Relaxed structures: P4/nmm Bi2OS2(001) on P4/nmm LaCuOSe(102)

3 cells of Bi2OS2(001) on 1 of LaCuOSe(102), with [100] along [010]; the film is strained by +2.3% and +0.5% in the plane and −0.9% along its normal. The learned potential PET-MAD placed the film on the substrate, for up to three pairs of terminations. DFT then relaxed up to 6 Å on each side of the interface, with the rest of the substrate held and the rest of the film rigid, and the same atoms of each slab alone.

The interface (24 Bi, 14 Cu, 14 La, 26 O, 24 S and 14 Se atoms), relaxed in r2SCAN+rVV10:
116
Lattice="4.0426 0 0 0 11.9122 0 0 0 60.48" pbc="T T F"
O 0 1.399 7.201
Se 4.042 9.895 7.559
Cu 0.002 7.51 7.719
La 2.017 0.488 7.949
La 4.041 3.62 7.877
Se 2.021 6.237 7.956
O 2.021 2.746 8.644
Cu 2.023 8.868 8.644
Cu 0.005 10.063 10.024
O 4.042 4.103 10.127
Se 0.002 0.611 10.583
La 4.042 6.408 10.75
La 2.019 3.207 10.998
Se 2.024 8.999 11.108
O 2.022 5.494 11.581
Cu 2.024 11.438 11.561
Cu 0 0.937 13.058
O 0 6.893 13.058
Se 0 3.389 13.545
La 0 9.172 13.704
La 2.021 5.986 13.897
Se 2.021 11.77 14.056
Cu 2.021 2.309 14.543
O 2.021 8.265 14.543
Cu 0 3.681 16.027
O 0 9.637 16.027
Se 0 6.133 16.514
La 0 0.004 16.673
La 2.021 8.729 16.866
Se 2.021 2.601 17.025
Cu 2.021 5.053 17.512
O 2.021 11.009 17.512
O 0 0.469 18.996
Cu 0 6.425 18.996
Se 0 8.876 19.483
La 0 2.748 19.642
La 2.021 11.473 19.835
Se 2.021 5.345 19.994
O 2.021 1.84 20.48
Cu 2.021 7.797 20.48
O 0.001 3.238 21.958
Cu 0.002 9.153 21.981
Se 0 11.615 22.411
La 0.003 5.516 22.615
La 2.023 2.318 22.793
Se 2.023 8.082 22.988
Cu 2.021 10.53 23.434
O 2.024 4.606 23.463
Cu 0.006 11.772 24.868
O 0.005 5.977 24.967
Se 0.008 2.416 25.492
La 0.004 8.218 25.708
La 2.026 5.048 25.761
Cu 2.03 1.208 25.857
Se 2.027 10.738 25.922
O 2.026 7.298 26.484
S 0.035 4.911 28.483
S 0.013 8.864 28.799
S 4.039 0.905 29.082
Bi 1.922 2.833 29.076
Bi 1.976 6.929 29.11
Bi 1.944 10.875 29.152
S 1.973 2.982 31.546
S 1.97 6.865 31.635
S 1.977 10.827 31.66
Bi 3.996 0.932 32.946
Bi 3.996 4.902 32.946
Bi 3.996 8.873 32.946
O 1.976 0.933 34.175
O 3.999 2.917 34.19
O 1.976 4.903 34.175
O 3.999 6.888 34.19
O 1.976 8.874 34.175
O 3.999 10.859 34.19
Bi 1.975 2.918 35.418
Bi 1.975 6.889 35.418
Bi 1.975 10.859 35.418
S 3.998 0.931 36.752
S 3.998 4.902 36.752
S 3.998 8.873 36.752
Bi 3.997 0.928 39.253
Bi 3.997 4.899 39.253
Bi 3.997 8.87 39.253
S 1.97 2.917 39.577
S 1.97 6.888 39.577
S 1.97 10.858 39.577
S 4 0.934 42.585
S 4 4.905 42.585
S 4 8.876 42.585
Bi 1.982 2.917 42.909
Bi 1.982 6.888 42.909
Bi 1.982 10.859 42.909
S 1.978 2.918 45.408
S 1.978 6.888 45.408
S 1.978 10.859 45.408
Bi 3.996 0.932 46.741
Bi 3.996 4.902 46.741
Bi 3.996 8.873 46.741
O 1.976 0.933 47.97
O 3.999 2.917 47.985
O 1.976 4.903 47.97
O 3.999 6.888 47.985
O 1.976 8.874 47.97
O 3.999 10.859 47.985
Bi 1.975 2.918 49.213
Bi 1.975 6.889 49.213
Bi 1.975 10.859 49.213
S 3.998 0.932 50.519
S 3.998 4.903 50.519
S 3.998 8.874 50.519
Bi 3.989 0.931 52.998
Bi 3.989 4.902 52.998
Bi 3.989 8.873 52.998
S 1.982 2.931 53.274
S 1.982 6.902 53.274
S 1.982 10.873 53.274

The strained slab of P4/nmm Bi2OS2(001) alone (24 Bi, 12 O and 24 S atoms), relaxed in r2SCAN+rVV10:
60
Lattice="4.0426 0 0 0 11.9122 0 0 0 38.4" pbc="T T F"
S 0.094 0.95 6.992
S 0.092 4.919 6.99
S 0.092 8.893 6.991
Bi 1.921 2.937 7.289
Bi 1.92 6.906 7.29
Bi 1.921 10.877 7.289
S 1.989 2.934 9.771
S 1.989 6.902 9.771
S 1.989 10.872 9.772
Bi 4.009 0.946 11.082
Bi 4.009 4.916 11.082
Bi 4.009 8.887 11.082
O 1.989 0.946 12.312
O 4.012 2.931 12.326
O 1.989 4.917 12.312
O 4.012 6.902 12.326
O 1.989 8.888 12.312
O 4.012 10.873 12.326
Bi 1.989 2.932 13.555
Bi 1.989 6.902 13.555
Bi 1.989 10.873 13.555
S 4.012 0.945 14.889
S 4.012 4.916 14.889
S 4.012 8.886 14.889
Bi 4.01 0.942 17.39
Bi 4.01 4.913 17.39
Bi 4.01 8.884 17.39
S 1.984 2.931 17.713
S 1.984 6.902 17.713
S 1.984 10.872 17.713
S 4.014 0.948 20.721
S 4.014 4.919 20.721
S 4.014 8.889 20.721
Bi 1.996 2.931 21.045
Bi 1.996 6.902 21.045
Bi 1.996 10.873 21.045
S 1.992 2.932 23.545
S 1.992 6.902 23.545
S 1.992 10.873 23.545
Bi 4.009 0.946 24.877
Bi 4.009 4.916 24.877
Bi 4.009 8.887 24.877
O 1.989 0.946 26.107
O 4.012 2.931 26.121
O 1.989 4.917 26.107
O 4.012 6.902 26.121
O 1.989 8.888 26.107
O 4.012 10.873 26.121
Bi 1.989 2.932 27.35
Bi 1.989 6.902 27.35
Bi 1.989 10.873 27.35
S 4.012 0.946 28.655
S 4.012 4.917 28.655
S 4.012 8.888 28.655
Bi 4.002 0.945 31.135
Bi 4.002 4.916 31.135
Bi 4.002 8.887 31.135
S 1.995 2.945 31.41
S 1.995 6.916 31.41
S 1.995 10.886 31.41
